Relaxed structures from a DFT study of SiBr adsorbed on Si-terminated TiSi(210) (axes b < c < a)

They can include metastable forms and reference structures, such as a clean host or a free molecule. Learned potentials proposed many of the starting structures, and made any amorphous part.

A slab (BrSi33Ti32), relaxed in rev-vdW-DF2 with the first 36 atoms held:
66
Lattice="10.9641 0 0 -4.5495 8.8918 0 0 0 25" pbc="T T F"
Si -0.157 1.901 6
Si 4.657 3.206 6
Si -2.432 6.347 6
Si 2.382 7.652 6
Ti 2.087 3.151 6.142
Ti 6.984 4.295 6.142
Ti -0.188 7.597 6.142
Ti 4.709 8.741 6.142
Ti 1.447 0.019 6.636
Ti 6.344 1.162 6.636
Ti -0.828 4.465 6.636
Ti 4.069 5.608 6.636
Si 3.774 1.107 6.778
Si 8.588 2.413 6.778
Si 1.499 5.553 6.778
Si 6.313 6.859 6.778
Si 8.401 0.67 8.426
Si 2.251 1.975 8.426
Si 6.126 5.116 8.426
Si -0.024 6.421 8.426
Ti -0.319 1.92 8.568
Ti 4.578 3.064 8.568
Ti -2.594 6.366 8.568
Ti 2.303 7.51 8.568
Ti 7.73 3.234 9.062
Ti 1.663 4.377 9.062
Ti 5.455 7.68 9.062
Ti -0.612 8.823 9.062
Si 6.182 1.181 9.204
Si -0.907 4.322 9.204
Si 3.907 5.627 9.204
Si -3.182 8.768 9.204
Si -0.155 0.744 10.852
Si 3.72 3.885 10.852
Si -2.43 5.19 10.852
Si 1.445 8.331 10.852
Ti 8.233 0.684 11.032
Ti 2.159 1.837 11.048
Ti 5.96 5.133 11.031
Ti -0.081 6.256 11.012
Ti 5.321 2.013 11.493
Ti -0.738 3.142 11.506
Ti 3.051 6.442 11.514
Ti -3.024 7.601 11.505
Si 7.625 3.126 11.618
Si 5.353 7.573 11.627
Si -0.754 8.825 11.619
Si 1.519 4.361 11.705
Ti -2.505 5.022 13.342
Si -1.03 7.091 13.286
Ti 1.319 8.305 13.348
Ti -0.185 0.601 13.355
Ti 3.612 3.883 13.366
Si 6.179 3.892 13.517
Si 3.923 8.339 13.522
Si 1.317 2.715 13.568
Ti 2.932 0.765 13.843
Ti 7.856 1.879 13.763
Ti 5.595 6.32 13.764
Ti 0.62 5.322 13.986
Si 5.246 1.817 14.166
Si -0.941 3.112 14.164
Si 3.013 6.24 14.171
Si -3.205 7.574 14.206
Si -0.13 8.024 15.384
Br -0.161 5.744 16.468

A slab (BrSi33Ti32), relaxed in rev-vdW-DF2 with the first 36 atoms held:
66
Lattice="10.9641 0 0 -4.5495 8.8918 0 0 0 25" pbc="T T F"
Si -0.157 1.901 6
Si 4.657 3.206 6
Si -2.432 6.347 6
Si 2.382 7.652 6
Ti 2.087 3.151 6.142
Ti 6.984 4.295 6.142
Ti -0.188 7.597 6.142
Ti 4.709 8.741 6.142
Ti 1.447 0.019 6.636
Ti 6.344 1.162 6.636
Ti -0.828 4.465 6.636
Ti 4.069 5.608 6.636
Si 3.774 1.107 6.778
Si 8.588 2.413 6.778
Si 1.499 5.553 6.778
Si 6.313 6.859 6.778
Si 8.401 0.67 8.426
Si 2.251 1.975 8.426
Si 6.126 5.116 8.426
Si -0.024 6.421 8.426
Ti -0.319 1.92 8.568
Ti 4.578 3.064 8.568
Ti -2.594 6.366 8.568
Ti 2.303 7.51 8.568
Ti 7.73 3.234 9.062
Ti 1.663 4.377 9.062
Ti 5.455 7.68 9.062
Ti -0.612 8.823 9.062
Si 6.182 1.181 9.204
Si -0.907 4.322 9.204
Si 3.907 5.627 9.204
Si -3.182 8.768 9.204
Si -0.155 0.744 10.852
Si 3.72 3.885 10.852
Si -2.43 5.19 10.852
Si 1.445 8.331 10.852
Ti 8.231 0.691 11.035
Ti 2.171 1.822 11.041
Ti 5.96 5.137 11.034
Ti -0.094 6.264 11.037
Ti 5.314 2.01 11.497
Ti -0.74 3.145 11.503
Ti 3.041 6.442 11.523
Ti -3.026 7.587 11.5
Si 7.627 3.132 11.627
Si 5.346 7.575 11.621
Si -0.753 8.789 11.619
Si 1.519 4.353 11.667
Ti -0.201 0.612 13.348
Ti 3.612 3.849 13.341
Ti -2.479 5.065 13.352
Ti 1.301 8.354 13.359
Si 1.307 2.705 13.52
Si 6.19 3.907 13.52
Si -0.965 7.154 13.469
Si 3.917 8.342 13.5
Ti 2.949 0.824 13.768
Ti 7.865 1.879 13.766
Ti 5.659 6.35 13.759
Ti 0.674 5.259 13.922
Si 5.241 1.833 14.175
Si -0.947 3.134 14.158
Si 3.114 6.188 14.243
Si -3.169 7.625 14.193
Si 1.653 7.378 15.719
Br 0.413 5.432 16.49

A slab (BrSi33Ti32), relaxed in rev-vdW-DF2 with the first 36 atoms held:
66
Lattice="10.9641 0 0 -4.5495 8.8918 0 0 0 25" pbc="T T F"
Si -0.157 1.901 6
Si 4.657 3.206 6
Si -2.432 6.347 6
Si 2.382 7.652 6
Ti 2.087 3.151 6.142
Ti 6.984 4.295 6.142
Ti -0.188 7.597 6.142
Ti 4.709 8.741 6.142
Ti 1.447 0.019 6.636
Ti 6.344 1.162 6.636
Ti -0.828 4.465 6.636
Ti 4.069 5.608 6.636
Si 3.774 1.107 6.778
Si 8.588 2.413 6.778
Si 1.499 5.553 6.778
Si 6.313 6.859 6.778
Si 8.401 0.67 8.426
Si 2.251 1.975 8.426
Si 6.126 5.116 8.426
Si -0.024 6.421 8.426
Ti -0.319 1.92 8.568
Ti 4.578 3.064 8.568
Ti -2.594 6.366 8.568
Ti 2.303 7.51 8.568
Ti 7.73 3.234 9.062
Ti 1.663 4.377 9.062
Ti 5.455 7.68 9.062
Ti -0.612 8.823 9.062
Si 6.182 1.181 9.204
Si -0.907 4.322 9.204
Si 3.907 5.627 9.204
Si -3.182 8.768 9.204
Si -0.155 0.744 10.852
Si 3.72 3.885 10.852
Si -2.43 5.19 10.852
Si 1.445 8.331 10.852
Ti 8.231 0.691 11.028
Ti 2.173 1.814 11.036
Ti 5.958 5.138 11.036
Ti -0.1 6.271 11.046
Ti 5.319 2.002 11.51
Ti -0.743 3.143 11.505
Ti 3.044 6.442 11.514
Ti -3.016 7.593 11.514
Si 7.627 3.13 11.618
Si 1.524 4.346 11.621
Si 5.35 7.571 11.623
Si -0.753 8.805 11.674
Ti -0.19 0.626 13.347
Ti 3.608 3.925 13.35
Ti -2.44 5.033 13.342
Ti 1.351 8.348 13.353
Si 1.326 2.729 13.478
Si 6.202 3.916 13.521
Si -0.908 7.153 13.517
Si 3.918 8.355 13.508
Ti 7.889 1.901 13.762
Ti 0.688 5.252 13.78
Ti 5.583 6.338 13.776
Ti 2.936 0.814 13.956
Si 5.291 1.825 14.159
Si -0.906 3.178 14.176
Si 2.974 6.28 14.203
Si -3.156 7.465 14.176
Si 0.625 0.193 15.711
Br 2.766 1.058 16.535

A slab (BrSi33Ti32), relaxed in rev-vdW-DF2 with the first 36 atoms held:
66
Lattice="10.9641 0 0 -4.5495 8.8918 0 0 0 25" pbc="T T F"
Si -0.157 1.901 6
Si 4.657 3.206 6
Si -2.432 6.347 6
Si 2.382 7.652 6
Ti 2.087 3.151 6.142
Ti 6.984 4.295 6.142
Ti -0.188 7.597 6.142
Ti 4.709 8.741 6.142
Ti 1.447 0.019 6.636
Ti 6.344 1.162 6.636
Ti -0.828 4.465 6.636
Ti 4.069 5.608 6.636
Si 3.774 1.107 6.778
Si 8.588 2.413 6.778
Si 1.499 5.553 6.778
Si 6.313 6.859 6.778
Si 8.401 0.67 8.426
Si 2.251 1.975 8.426
Si 6.126 5.116 8.426
Si -0.024 6.421 8.426
Ti -0.319 1.92 8.568
Ti 4.578 3.064 8.568
Ti -2.594 6.366 8.568
Ti 2.303 7.51 8.568
Ti 7.73 3.234 9.062
Ti 1.663 4.377 9.062
Ti 5.455 7.68 9.062
Ti -0.612 8.823 9.062
Si 6.182 1.181 9.204
Si -0.907 4.322 9.204
Si 3.907 5.627 9.204
Si -3.182 8.768 9.204
Si -0.155 0.744 10.852
Si 3.72 3.885 10.852
Si -2.43 5.19 10.852
Si 1.445 8.331 10.852
Ti 8.224 0.683 11.037
Ti 2.17 1.822 11.042
Ti 5.957 5.141 11.034
Ti -0.104 6.261 11.032
Ti 5.325 1.992 11.535
Ti -0.739 3.15 11.505
Ti 3.05 6.447 11.513
Ti -3.025 7.586 11.507
Si 7.628 3.128 11.632
Si 1.526 4.348 11.626
Si 5.348 7.58 11.624
Si -0.767 8.795 11.618
Ti 1.274 8.32 13.337
Ti -0.21 0.63 13.357
Ti 3.595 3.935 13.364
Ti -2.488 5.077 13.352
Si 1.323 2.725 13.517
Si 6.184 3.934 13.503
Si -0.991 7.152 13.509
Si 3.916 8.369 13.513
Ti 2.934 0.8 13.782
Ti 7.91 1.956 13.821
Ti 0.671 5.282 13.763
Ti 5.579 6.35 13.772
Si 5.204 1.851 14.208
Si -0.899 3.21 14.194
Si 2.968 6.29 14.192
Si -3.223 7.621 14.188
Si 6.848 0.545 15.472
Br 1.802 8.676 17.529

A slab (BrSi33Ti32), relaxed in rev-vdW-DF2 with the first 36 atoms held:
66
Lattice="10.9641 0 0 -4.5495 8.8918 0 0 0 25" pbc="T T F"
Si -0.157 1.901 6
Si 4.657 3.206 6
Si -2.432 6.347 6
Si 2.382 7.652 6
Ti 2.087 3.151 6.142
Ti 6.984 4.295 6.142
Ti -0.188 7.597 6.142
Ti 4.709 8.741 6.142
Ti 1.447 0.019 6.636
Ti 6.344 1.162 6.636
Ti -0.828 4.465 6.636
Ti 4.069 5.608 6.636
Si 3.774 1.107 6.778
Si 8.588 2.413 6.778
Si 1.499 5.553 6.778
Si 6.313 6.859 6.778
Si 8.401 0.67 8.426
Si 2.251 1.975 8.426
Si 6.126 5.116 8.426
Si -0.024 6.421 8.426
Ti -0.319 1.92 8.568
Ti 4.578 3.064 8.568
Ti -2.594 6.366 8.568
Ti 2.303 7.51 8.568
Ti 7.73 3.234 9.062
Ti 1.663 4.377 9.062
Ti 5.455 7.68 9.062
Ti -0.612 8.823 9.062
Si 6.182 1.181 9.204
Si -0.907 4.322 9.204
Si 3.907 5.627 9.204
Si -3.182 8.768 9.204
Si -0.155 0.744 10.852
Si 3.72 3.885 10.852
Si -2.43 5.19 10.852
Si 1.445 8.331 10.852
Ti 8.229 0.701 11.017
Ti 2.175 1.827 11.026
Ti -0.1 6.276 11.029
Ti 5.962 5.137 11.051
Ti 5.321 1.999 11.486
Ti -0.73 3.132 11.496
Ti 3.041 6.46 11.498
Ti -3.026 7.585 11.519
Si 1.521 4.36 11.616
Si 5.345 7.584 11.629
Si -0.761 8.795 11.623
Si 7.64 3.12 11.698
Ti -0.19 0.638 13.349
Ti 3.604 3.972 13.354
Ti -2.409 5.063 13.362
Ti 1.3 8.413 13.35
Si 1.343 2.733 13.499
Si 6.191 3.985 13.533
Si -0.946 7.185 13.53
Si 3.887 8.414 13.472
Ti 2.945 0.828 13.776
Ti 0.68 5.277 13.772
Ti 5.537 6.408 13.828
Si 5.179 1.916 14.137
Ti 7.871 1.933 14.076
Si -0.856 3.188 14.163
Si 2.93 6.348 14.179
Si -3.2 7.641 14.209
Si 7.203 5.452 15.444
Br 7.817 1.552 16.459
